Relaxed structures from a DFT study of interstitial H near the interface of SiO2 on the polar faces of 4H-SiC

They can include metastable forms and reference structures, such as a clean host or a free molecule. Learned potentials proposed many of the starting structures, and made any amorphous part.

A periodic cell (C91H9O63Si120, net moment 1 μB), relaxed in r2SCAN:
283
Lattice="11.0972 0 0 -0.4268 11.089 0 -0.8096 0.6209 25.9901" pbc="T T T"
C 4.076 4.638 0.49
C 4.944 1.64 0.635
C 3.186 7.629 0.612
C 7.978 1.044 0.719
C 1.9 2.383 0.749
C 7.055 3.885 0.742
C 0.989 5.304 0.723
C 6.176 6.867 0.675
C 8.291 9.029 0.686
C 2.331 10.562 0.748
C 10.865 0.112 0.752
C 10.032 3.052 0.77
C 9.2 6.067 0.801
C 0.197 8.29 0.792
C 5.32 9.83 0.754
Si 3.639 2.902 1.222
Si 2.774 5.857 1.163
Si 6.611 2.177 1.329
Si 5.765 5.126 1.257
Si 7.869 7.323 1.335
Si 4.899 8.1 1.296
Si 1.91 8.82 1.331
Si 7.05 10.327 1.252
Si 4.047 11.048 1.348
Si 1.473 0.663 1.37
Si 0.621 3.58 1.374
Si 8.754 4.316 1.369
Si -0.211 6.586 1.427
Si 9.997 9.501 1.367
Si 9.648 1.367 1.482
C 5.763 5.105 3.149
C 2.783 5.851 3.135
C 6.607 2.154 3.219
C 3.632 2.902 3.152
C 8.75 4.353 3.241
C 7.891 7.321 3.22
C 4.905 8.095 3.172
C 1.918 8.805 3.222
C 7.051 10.321 3.174
C 4.047 11.039 3.229
C 1.48 0.67 3.252
C 9.615 1.391 3.318
C 0.635 3.612 3.252
C -0.206 6.571 3.28
C 10.013 9.522 3.25
Si 6.183 0.433 3.848
Si 3.196 1.181 3.848
Si 5.323 3.392 3.824
Si 2.356 4.129 3.814
Si 7.462 5.592 3.835
Si 4.516 6.36 3.75
Si 1.513 7.072 3.845
Si 6.613 8.584 3.817
Si 3.622 9.307 3.847
Si 0.221 1.897 3.916
Si 8.309 2.633 3.878
Si 10.453 4.841 3.879
Si 9.595 7.805 3.883
Si 0.632 10.027 3.874
Si 8.741 10.756 3.889
C 4.691 6.415 5.62
C 6.174 0.42 5.744
C 5.317 3.389 5.731
C 2.328 4.07 5.718
C 7.477 5.592 5.733
C 1.454 7.104 5.733
C 6.619 8.594 5.722
C 3.616 9.299 5.748
C 3.19 1.173 5.754
C 0.193 1.886 5.792
C 8.298 2.628 5.762
C 10.43 4.838 5.754
C 9.577 7.812 5.766
C 0.63 10.029 5.771
C 8.734 10.759 5.771
H 3.687 6.147 5.922
Si 1.483 0.669 6.402
Si 9.578 1.392 6.385
Si 6.587 2.138 6.372
Si 3.621 2.891 6.387
Si 0.611 3.617 6.399
Si 8.734 4.353 6.369
Si 5.785 5.101 6.353
Si -0.247 6.566 6.387
Si 7.869 7.334 6.357
Si 4.931 8.11 6.361
Si 1.914 8.799 6.391
Si 10.015 9.532 6.396
Si 7.031 10.291 6.389
Si 4.04 11.026 6.384
Si 2.17 5.665 6.623
C 5.72 5.113 8.237
C 7.85 7.334 8.236
C 1.476 0.666 8.293
C 9.567 1.387 8.26
C 6.575 2.127 8.258
C 3.606 2.886 8.287
C 0.625 3.603 8.283
C 8.724 4.356 8.252
C -0.242 6.591 8.269
C 4.881 8.064 8.257
C 1.901 8.793 8.282
C 10.006 9.538 8.283
C 7.01 10.281 8.284
C 4.03 11.02 8.284
C 2.742 5.837 8.362
Si 6.986 3.857 8.842
Si 9.142 6.117 8.841
Si 7.866 0.916 8.92
Si 4.877 1.651 8.941
Si 1.9 2.394 8.937
Si 10.023 3.096 8.868
Si 4.032 4.603 8.927
Si 1.007 5.333 8.939
Si 6.155 6.832 8.889
Si 3.184 7.571 8.924
Si 0.185 8.302 8.913
Si 8.291 9.046 8.906
Si 5.304 9.785 8.923
Si 2.326 10.521 8.919
Si -0.67 11.266 8.913
C 10.034 3.092 10.728
C 6.973 3.848 10.695
C 9.145 6.118 10.691
C 7.867 0.921 10.832
C 1.898 2.408 10.843
C 4.029 4.607 10.834
C 6.154 6.829 10.79
C 3.183 7.569 10.831
C 0.184 8.295 10.804
C 8.287 9.044 10.804
C 5.301 9.782 10.829
C 2.318 10.523 10.81
C -0.677 11.274 10.807
C 4.871 1.649 10.872
C 1.026 5.337 10.85
Si 8.719 4.353 11.121
Si 1.463 0.674 11.422
Si 5.76 5.093 11.402
Si -0.275 6.561 11.42
Si 7.868 7.3 11.403
Si 1.887 8.799 11.432
Si 10.004 9.543 11.41
Si 7.011 10.278 11.45
Si 9.575 1.423 11.466
Si 6.595 2.163 11.46
Si 3.592 2.899 11.512
Si 0.588 3.618 11.478
Si 2.749 5.841 11.465
Si 4.891 8.059 11.474
Si 4.013 10.997 11.486
C 8.726 4.339 12.845
C 1.466 0.675 13.28
C 5.804 5.08 13.284
C -0.3 6.535 13.323
C 7.887 7.272 13.302
C 1.867 8.796 13.308
C 10.005 9.559 13.282
C 7.01 10.279 13.34
C 9.573 1.451 13.447
C 6.608 2.176 13.395
C 0.552 3.623 13.431
C 2.772 5.858 13.373
C 4.908 8.054 13.418
C 4.01 10.979 13.409
C 3.573 2.919 13.475
Si 7.624 5.439 13.818
Si 8.344 2.878 13.901
Si 10.183 4.793 13.874
Si 4.542 6.298 13.938
Si 1.409 7.072 13.914
Si 9.582 7.817 13.87
Si 0.607 10.044 13.904
Si 8.717 10.778 13.946
Si 6.158 0.427 13.976
Si 3.154 1.145 13.975
Si 0.215 1.871 14.011
Si 5.337 3.412 13.977
Si 6.65 8.528 13.981
Si 3.546 9.216 14.045
Si 2.237 4.194 14.058
C 8.705 4.407 15.17
H 1.254 7.148 15.362
O 9.523 7.952 15.502
O 6.047 0.431 15.593
O 2.952 1.025 15.608
O 5.501 3.623 15.61
O 4.781 6.163 15.569
O 6.974 8.57 15.616
O 0.663 10.211 15.552
O 8.72 10.526 15.58
O 0.423 1.658 15.673
O 1.988 4.48 15.676
O 3.32 8.943 15.665
Si 1.527 0.545 16.238
Si 8.472 9.016 16.151
H 8.684 4.447 16.256
Si 5.178 4.914 16.536
H 10.396 1.751 17.098
Si 2.392 5.133 17.113
O 2.436 6.749 17.111
Si 3.076 8.244 17.124
Si 6.215 0.748 17.154
O 7.44 1.787 17.316
O 3.873 4.569 17.427
O 6.27 5.283 17.664
O 8.743 8.971 17.719
O 4.878 1.455 17.754
O 4.54 8.175 17.793
O 1.224 11.508 17.839
O 6.075 10.407 17.877
O 10.008 1.531 17.958
O 2.092 9.108 18.079
O 1.491 4.579 18.337
Si 8.599 2.158 18.384
O 8.719 3.78 18.515
Si 5.572 9.066 18.645
O 8.945 6.489 18.702
Si 8.384 7.993 18.951
Si 1.476 10.328 18.95
O 6.772 8.067 19.06
Si 4.553 2.215 19.153
O 2.989 2.599 19.286
Si 5.881 5.04 19.261
O 5.487 3.483 19.42
Si 8.701 5.082 19.483
O 0.057 10.018 19.646
Si 1.879 3.7 19.659
H 4.831 5.935 19.736
O 8.15 1.46 19.776
O 4.84 9.552 19.987
O 7.228 5.232 20.141
O 0.525 2.994 20.204
O 2.497 10.672 20.183
O 4.965 1.163 20.3
O 9.042 8.591 20.287
O 9.804 4.876 20.639
Si 4.052 10.766 20.68
Si 10.088 9.7 20.818
O 2.435 4.653 20.878
Si 8.665 1.175 21.275
Si -0.519 3.61 21.296
O 9.253 10.997 21.307
O 9.515 2.487 21.727
O 1.06 6.711 21.741
O -0.225 9.04 22.073
O 7.349 0.937 22.207
Si 1.653 5.258 22.169
O 4.52 10.668 22.23
O 0.409 4.233 22.495
Si 0.205 7.649 22.748
Si 5.627 11.525 23.066
O 9.98 6.803 23.195
O 2.537 5.523 23.5
O 5.231 1.573 23.834
O 1.156 7.926 24.036
O 8.855 4.465 24.09
O 4.112 3.705 24.208
O 9.792 2.037 24.307
O 5.091 5.993 24.292
O 3.951 8.187 24.252
O 6.696 8.249 24.257
O 2.405 10.122 24.325
O 8.722 10.382 24.32
O 6.173 10.653 24.299
O 0.014 11.233 24.323
O 2.629 1.589 24.358
Si 9.61 5.883 24.464
Si 3.687 5.183 24.593
Si 4.081 2.212 24.743
Si 5.338 7.517 24.798
Si 2.456 8.566 24.752
Si 7.332 9.672 24.822
Si 1.512 11.322 24.895
Si 9.649 11.628 24.877
Si 8.821 3.125 25.033
O 7.47 2.14 25.311
O -0.073 5.675 25.28
O 8.565 6.77 25.343
H 1.007 3.015 25.644
H 6.284 4.481 25.638
H -0.634 8.863 25.687
H 4.48 10.48 25.652

A periodic cell (C91H9O63Si120, charge +1), relaxed in r2SCAN:
283
Lattice="11.0972 0 0 -0.4268 11.089 0 -0.8096 0.6209 25.9901" pbc="T T T"
C 4.06 4.638 0.491
C 4.93 1.639 0.638
C 3.169 7.629 0.608
C 7.961 1.043 0.725
C 1.886 2.385 0.749
C 0.968 5.303 0.709
C 6.158 6.867 0.681
C 8.276 9.029 0.688
C 2.317 10.563 0.745
C 10.851 0.114 0.751
C 10.013 3.052 0.774
C 7.034 3.889 0.762
C 9.182 6.068 0.8
C 0.182 8.291 0.79
C 5.303 9.825 0.764
Si 2.749 5.856 1.137
Si 3.626 2.902 1.218
Si 6.595 2.175 1.332
Si 5.74 5.132 1.263
Si 7.854 7.324 1.331
Si 4.878 8.095 1.295
Si 1.894 8.822 1.322
Si 7.035 10.324 1.251
Si 4.031 11.047 1.346
Si 1.458 0.663 1.363
Si 0.604 3.581 1.365
Si 8.739 4.317 1.372
Si -0.228 6.588 1.417
Si 9.982 9.502 1.36
Si 9.634 1.366 1.48
C 2.745 5.849 3.106
C 1.468 0.671 3.249
C 6.595 2.152 3.226
C 3.62 2.903 3.159
C 5.731 5.117 3.178
C 7.875 7.321 3.222
C 4.88 8.089 3.189
C 1.903 8.808 3.219
C 9.999 9.523 3.247
C 7.033 10.313 3.181
C 4.033 11.038 3.232
C 9.602 1.389 3.32
C 0.618 3.611 3.251
C 8.735 4.356 3.251
C -0.224 6.573 3.276
Si 4.45 6.366 3.725
Si 6.17 0.429 3.848
Si 3.183 1.18 3.845
Si 5.315 3.387 3.824
Si 2.335 4.128 3.802
Si 7.445 5.597 3.832
Si 1.489 7.079 3.83
Si 6.593 8.574 3.817
Si 3.602 9.311 3.846
Si 0.209 1.896 3.909
Si 8.3 2.631 3.878
Si 10.444 4.845 3.878
Si 9.581 7.809 3.874
Si 0.616 10.031 3.867
Si 8.726 10.752 3.886
H 4.195 5.226 5.574
C 6.167 0.411 5.746
C 5.322 3.39 5.744
C 2.343 4.137 5.735
C 7.474 5.6 5.734
C 4.435 6.306 5.675
C 1.465 7.092 5.736
C 6.575 8.545 5.727
C 3.186 1.171 5.753
C 0.2 1.896 5.787
C 8.298 2.628 5.763
C 10.448 4.849 5.762
C 9.579 7.814 5.761
C 3.606 9.28 5.75
C 0.62 10.035 5.766
C 8.718 10.749 5.771
Si 1.479 0.671 6.403
Si 9.577 1.39 6.386
Si 6.593 2.125 6.379
Si 3.613 2.884 6.397
Si 0.632 3.621 6.383
Si 8.747 4.348 6.374
Si 5.848 5.07 6.409
Si 2.643 5.865 6.429
Si -0.24 6.582 6.373
Si 7.873 7.333 6.366
Si 4.888 8.084 6.394
Si 1.895 8.809 6.392
Si 10.009 9.536 6.398
Si 7.011 10.274 6.395
Si 4.038 11.021 6.39
C 8.732 4.356 8.249
C -0.217 6.583 8.248
C 7.862 7.333 8.239
C 1.478 0.672 8.291
C 9.575 1.389 8.257
C 6.581 2.124 8.26
C 3.613 2.885 8.287
C 0.643 3.628 8.26
C 5.733 5.114 8.255
C 2.751 5.847 8.291
C 4.881 8.05 8.264
C 1.903 8.799 8.279
C 10.01 9.536 8.281
C 7.011 10.275 8.284
C 4.033 11.017 8.284
Si 9.16 6.113 8.839
Si 7.875 0.914 8.924
Si 4.883 1.648 8.949
Si 1.906 2.4 8.935
Si 10.038 3.102 8.861
Si 7.003 3.847 8.856
Si 4.03 4.603 8.927
Si 1.036 5.343 8.93
Si 6.172 6.835 8.907
Si 3.179 7.573 8.934
Si 0.193 8.303 8.911
Si 8.298 9.047 8.913
Si 5.308 9.786 8.929
Si 2.328 10.525 8.924
Si -0.665 11.266 8.916
C 10.049 3.094 10.719
C 6.984 3.848 10.698
C 9.159 6.119 10.684
C 7.876 0.921 10.831
C 1.906 2.41 10.836
C 4.036 4.612 10.826
C 1.048 5.343 10.83
C 6.165 6.831 10.794
C 3.19 7.569 10.83
C 0.191 8.296 10.798
C 8.294 9.045 10.804
C 5.307 9.781 10.828
C 2.325 10.525 10.808
C -0.67 11.275 10.805
C 4.879 1.65 10.872
Si 8.733 4.354 11.121
Si 1.469 0.675 11.423
Si 5.77 5.093 11.406
Si -0.261 6.563 11.416
Si 7.881 7.3 11.407
Si 1.892 8.802 11.435
Si 10.012 9.544 11.412
Si 9.585 1.425 11.468
Si 6.604 2.161 11.467
Si 3.599 2.9 11.513
Si 0.601 3.62 11.474
Si 2.761 5.845 11.471
Si 4.899 8.061 11.481
Si 7.019 10.278 11.454
Si 4.019 10.997 11.492
C 8.736 4.339 12.843
C 1.474 0.678 13.276
C 5.812 5.08 13.282
C -0.289 6.535 13.314
C 7.898 7.271 13.3
C 1.875 8.797 13.306
C 10.014 9.559 13.279
C 7.017 10.279 13.339
C 9.582 1.453 13.442
C 6.617 2.176 13.395
C 0.562 3.626 13.421
C 2.78 5.859 13.371
C 4.916 8.055 13.418
C 4.017 10.979 13.409
C 3.581 2.921 13.47
Si 7.633 5.438 13.819
Si 8.353 2.879 13.902
Si 10.192 4.793 13.872
Si 4.552 6.298 13.941
Si 1.418 7.074 13.915
Si 9.593 7.817 13.87
Si 0.615 10.047 13.904
Si 8.726 10.778 13.947
Si 6.165 0.427 13.981
Si 3.161 1.147 13.976
Si 0.224 1.874 14.009
Si 5.345 3.412 13.979
Si 6.659 8.528 13.983
Si 3.553 9.216 14.05
Si 2.244 4.195 14.059
C 8.715 4.407 15.168
H 1.258 7.148 15.361
O 9.534 7.952 15.498
O 0.669 10.216 15.548
O 6.049 0.43 15.593
O 2.957 1.028 15.605
O 5.508 3.624 15.608
O 4.79 6.162 15.568
O 6.985 8.568 15.613
O 8.73 10.524 15.578
O 0.431 1.663 15.667
O 1.988 4.482 15.672
O 3.322 8.94 15.662
Si 1.532 0.549 16.24
Si 8.483 9.014 16.154
H 8.695 4.448 16.254
Si 5.182 4.912 16.54
H 10.399 1.757 17.113
Si 2.392 5.131 17.114
O 2.437 6.747 17.106
Si 3.076 8.243 17.127
Si 6.217 0.746 17.158
O 7.442 1.786 17.312
O 3.873 4.564 17.421
O 6.273 5.281 17.666
O 8.751 8.968 17.719
O 4.879 1.453 17.756
O 4.541 8.175 17.791
O 1.225 11.51 17.838
O 6.078 10.404 17.874
O 10.006 1.522 17.964
O 2.088 9.108 18.074
O 1.491 4.574 18.336
Si 8.597 2.156 18.385
O 8.723 3.778 18.511
Si 5.575 9.064 18.645
O 8.949 6.486 18.698
Si 1.474 10.327 18.95
Si 8.387 7.988 18.951
O 6.775 8.063 19.055
Si 4.554 2.213 19.156
O 2.99 2.598 19.288
Si 5.884 5.038 19.265
O 5.488 3.482 19.421
Si 8.703 5.079 19.481
O 0.054 10.018 19.645
Si 1.877 3.696 19.66
H 4.833 5.933 19.738
O 8.14 1.461 19.776
O 4.843 9.549 19.987
O 7.232 5.229 20.142
O 0.525 2.988 20.206
O 2.496 10.668 20.181
O 4.966 1.16 20.302
O 9.042 8.588 20.288
O 9.806 4.873 20.637
Si 4.051 10.761 20.677
Si 10.084 9.701 20.815
O 2.429 4.652 20.88
Si 8.659 1.174 21.273
Si -0.522 3.604 21.293
O 9.245 10.996 21.307
O 9.509 2.484 21.73
O 1.049 6.709 21.746
O -0.232 9.044 22.076
O 7.346 0.934 22.213
Si 1.642 5.255 22.168
O 4.513 10.662 22.23
O 0.4 4.229 22.498
Si 0.19 7.649 22.744
Si 5.618 11.522 23.061
O 9.961 6.807 23.192
O 2.525 5.521 23.504
O 5.219 1.568 23.835
O 1.136 7.923 24.041
O 8.823 4.468 24.093
O 4.111 3.705 24.215
O 9.77 2.04 24.311
O 5.082 5.992 24.302
O 3.937 8.186 24.255
O 6.683 8.247 24.265
O 2.392 10.124 24.323
O 8.71 10.379 24.324
O 6.158 10.655 24.306
O -0.001 11.239 24.323
O 2.615 1.594 24.362
Si 9.587 5.884 24.454
Si 3.677 5.181 24.587
Si 4.072 2.209 24.738
Si 2.439 8.566 24.743
Si 5.324 7.517 24.797
Si 7.317 9.673 24.82
Si 1.499 11.324 24.887
Si 9.632 11.631 24.871
Si 8.797 3.127 25.031
O 7.446 2.143 25.319
O -0.099 5.66 25.274
O 8.552 6.773 25.345
H 0.997 3.018 25.644
H 6.257 4.494 25.657
H -0.648 8.865 25.684
H 4.463 10.466 25.661

A periodic cell (C91H9O63Si120, charge +1), relaxed in r2SCAN:
283
Lattice="11.0972 0 0 -0.4268 11.089 0 -0.8096 0.6209 25.9901" pbc="T T T"
C 4.062 4.638 0.495
C 4.933 1.642 0.63
C 3.173 7.627 0.614
C 7.962 1.043 0.724
C 1.886 2.385 0.748
C 0.973 5.303 0.716
C 6.163 6.862 0.684
C 8.277 9.027 0.689
C 2.318 10.563 0.741
C 10.851 0.112 0.751
C 10.014 3.052 0.775
C 7.035 3.891 0.767
C 9.186 6.067 0.804
C 0.183 8.29 0.791
C 5.306 9.819 0.765
Si 3.626 2.902 1.216
Si 2.756 5.855 1.153
Si 7.037 10.323 1.249
Si 6.597 2.176 1.331
Si 5.739 5.131 1.277
Si 7.857 7.321 1.335
Si 4.884 8.084 1.302
Si 1.896 8.821 1.316
Si 4.036 11.052 1.326
Si 1.458 0.663 1.36
Si 0.605 3.581 1.369
Si 8.74 4.317 1.376
Si -0.224 6.586 1.421
Si 9.982 9.501 1.36
Si 9.635 1.366 1.48
C 2.752 5.848 3.122
C 1.468 0.671 3.249
C 6.595 2.152 3.226
C 3.619 2.901 3.154
C 5.73 5.113 3.185
C 7.879 7.318 3.224
C 4.888 8.075 3.196
C 1.91 8.813 3.22
C 10.001 9.522 3.249
C 7.036 10.313 3.18
C 4.04 11.055 3.213
C 9.603 1.389 3.32
C 0.62 3.611 3.253
C 8.737 4.357 3.254
C -0.22 6.574 3.28
Si 6.175 0.431 3.842
Si 3.18 1.184 3.837
Si 5.31 3.387 3.831
Si 2.34 4.128 3.811
Si 7.441 5.593 3.844
Si 4.454 6.341 3.807
Si 1.494 7.074 3.833
Si 6.603 8.572 3.817
Si 3.626 9.333 3.766
Si 0.208 1.9 3.909
Si 8.299 2.633 3.879
Si 10.445 4.843 3.881
Si 9.583 7.805 3.877
Si 0.616 10.032 3.859
Si 8.727 10.754 3.885
H 3.189 8.245 5.559
C 6.148 0.392 5.745
C 5.309 3.374 5.737
C 2.343 4.125 5.729
C 7.442 5.591 5.74
C 4.461 6.349 5.728
C 6.621 8.565 5.726
C 3.627 9.257 5.708
C 3.177 1.156 5.75
C 0.196 1.903 5.788
C 8.289 2.623 5.763
C 10.44 4.847 5.764
C 1.492 7.085 5.751
C 9.59 7.806 5.764
C 0.596 10.049 5.766
C 8.717 10.76 5.771
Si 1.468 0.684 6.409
Si 9.575 1.398 6.387
Si 6.578 2.131 6.377
Si 3.612 2.891 6.387
Si 0.637 3.631 6.383
Si 8.723 4.354 6.373
Si 5.735 5.1 6.362
Si 2.765 5.835 6.394
Si -0.229 6.569 6.376
Si 7.881 7.315 6.365
Si 4.984 8.033 6.405
Si 9.983 9.534 6.403
Si 7.019 10.279 6.399
Si 4.025 11.045 6.408
Si 1.763 8.814 6.46
C 8.728 4.354 8.249
C 5.725 5.108 8.245
C 7.862 7.329 8.24
C 1.473 0.672 8.294
C 9.573 1.391 8.258
C 6.576 2.121 8.258
C 3.61 2.882 8.284
C 0.641 3.629 8.26
C 2.757 5.84 8.284
C -0.216 6.58 8.25
C 4.891 8.063 8.273
C 1.898 8.801 8.3
C 10.005 9.536 8.285
C 7.012 10.279 8.287
C 4.025 11.006 8.283
Si 6.991 3.853 8.846
Si 9.158 6.108 8.839
Si 7.873 0.918 8.925
Si 4.879 1.652 8.946
Si 1.905 2.404 8.935
Si 10.036 3.106 8.86
Si 4.033 4.604 8.928
Si 1.048 5.344 8.924
Si 6.171 6.821 8.906
Si 3.189 7.558 8.928
Si 0.176 8.296 8.926
Si 8.291 9.044 8.916
Si 5.313 9.784 8.937
Si 2.321 10.533 8.936
Si -0.672 11.268 8.92
C 10.048 3.094 10.719
C 6.981 3.846 10.694
C 9.158 6.118 10.685
C 7.875 0.921 10.832
C 1.903 2.409 10.837
C 4.035 4.608 10.831
C 1.048 5.343 10.829
C 6.163 6.828 10.795
C 3.19 7.569 10.826
C 0.188 8.294 10.805
C 8.291 9.044 10.807
C 5.306 9.784 10.833
C 2.322 10.525 10.813
C -0.672 11.274 10.808
C 4.875 1.647 10.87
Si 8.728 4.352 11.12
Si 1.466 0.677 11.427
Si 5.768 5.089 11.406
Si -0.263 6.558 11.419
Si 7.879 7.298 11.408
Si 1.892 8.799 11.437
Si 10.007 9.544 11.417
Si 9.583 1.426 11.47
Si 6.602 2.162 11.465
Si 3.596 2.9 11.514
Si 0.599 3.621 11.473
Si 2.761 5.842 11.47
Si 4.899 8.059 11.481
Si 7.018 10.28 11.457
Si 4.018 10.997 11.496
C 8.734 4.338 12.842
C 1.472 0.677 13.279
C 5.811 5.079 13.283
C -0.29 6.533 13.316
C 7.896 7.27 13.301
C 1.874 8.796 13.306
C 10.012 9.559 13.282
C 7.016 10.279 13.342
C 9.58 1.452 13.444
C 6.614 2.175 13.395
C 0.561 3.626 13.422
C 2.78 5.859 13.372
C 4.915 8.054 13.418
C 4.015 10.979 13.411
C 3.579 2.92 13.472
Si 7.632 5.437 13.819
Si 8.35 2.878 13.902
Si 10.19 4.792 13.873
Si 4.551 6.297 13.942
Si 1.417 7.072 13.916
Si 9.591 7.816 13.871
Si 0.614 10.046 13.906
Si 6.164 0.427 13.982
Si 3.16 1.146 13.978
Si 0.222 1.874 14.011
Si 5.344 3.411 13.98
Si 6.658 8.527 13.984
Si 8.725 10.778 13.95
Si 2.242 4.195 14.06
Si 3.552 9.215 14.051
C 8.713 4.406 15.168
H 1.257 7.148 15.362
O 9.533 7.951 15.5
O 0.668 10.215 15.55
O 6.048 0.431 15.595
O 2.957 1.028 15.608
O 5.507 3.623 15.609
O 4.79 6.162 15.568
O 6.984 8.567 15.614
O 8.729 10.524 15.58
O 0.43 1.663 15.669
O 1.988 4.481 15.673
O 3.322 8.939 15.663
Si 1.531 0.548 16.242
Si 8.481 9.014 16.156
H 8.693 4.446 16.254
Si 5.182 4.912 16.541
H 10.402 1.762 17.115
Si 2.392 5.13 17.116
O 2.437 6.747 17.107
Si 3.077 8.242 17.129
Si 6.218 0.746 17.159
O 7.444 1.784 17.314
O 3.873 4.564 17.422
O 6.273 5.281 17.667
O 8.751 8.968 17.721
O 4.881 1.452 17.759
O 4.542 8.174 17.793
O 1.225 11.509 17.84
O 6.079 10.402 17.874
O 10.008 1.526 17.966
O 2.089 9.108 18.075
O 1.492 4.574 18.338
Si 8.598 2.157 18.387
O 8.721 3.779 18.513
Si 5.576 9.063 18.646
O 8.95 6.486 18.7
Si 8.388 7.988 18.953
Si 1.475 10.326 18.951
O 6.776 8.063 19.057
Si 4.555 2.214 19.158
O 2.992 2.598 19.29
Si 5.884 5.038 19.266
O 5.49 3.482 19.422
Si 8.703 5.08 19.483
O 0.056 10.018 19.647
Si 1.879 3.697 19.662
H 4.832 5.933 19.738
O 8.143 1.46 19.778
O 4.844 9.55 19.987
O 7.232 5.231 20.143
O 0.527 2.989 20.208
O 2.498 10.668 20.183
O 4.967 1.161 20.306
O 9.044 8.587 20.29
O 9.806 4.872 20.64
Si 4.052 10.762 20.678
Si 10.085 9.701 20.817
O 2.43 4.654 20.882
Si 8.662 1.174 21.274
Si -0.52 3.605 21.296
O 9.248 10.996 21.309
O 9.512 2.484 21.732
O 1.051 6.711 21.747
O -0.23 9.044 22.079
O 7.349 0.932 22.214
Si 1.644 5.257 22.17
O 4.515 10.661 22.231
O 0.402 4.231 22.5
Si 0.193 7.65 22.746
Si 5.621 11.522 23.061
O 9.965 6.807 23.196
O 2.525 5.527 23.507
O 5.223 1.572 23.83
O 1.138 7.923 24.044
O 8.829 4.469 24.096
O 4.105 3.707 24.209
O 9.771 2.04 24.312
O 5.085 5.989 24.303
O 3.94 8.184 24.26
O 6.685 8.246 24.267
O 2.395 10.121 24.325
O 8.711 10.378 24.324
O 6.159 10.655 24.308
O -0.001 11.237 24.321
O 2.618 1.591 24.356
Si 9.594 5.884 24.459
Si 3.677 5.184 24.59
Si 4.074 2.212 24.731
Si 2.443 8.563 24.747
Si 5.327 7.513 24.801
Si 7.318 9.672 24.821
Si 1.5 11.323 24.883
Si 9.633 11.63 24.871
Si 8.799 3.128 25.033
O 7.448 2.144 25.318
O -0.091 5.663 25.279
O 8.558 6.774 25.349
H 0.994 3.017 25.642
H 6.256 4.5 25.662
H -0.648 8.862 25.685
H 4.469 10.451 25.662
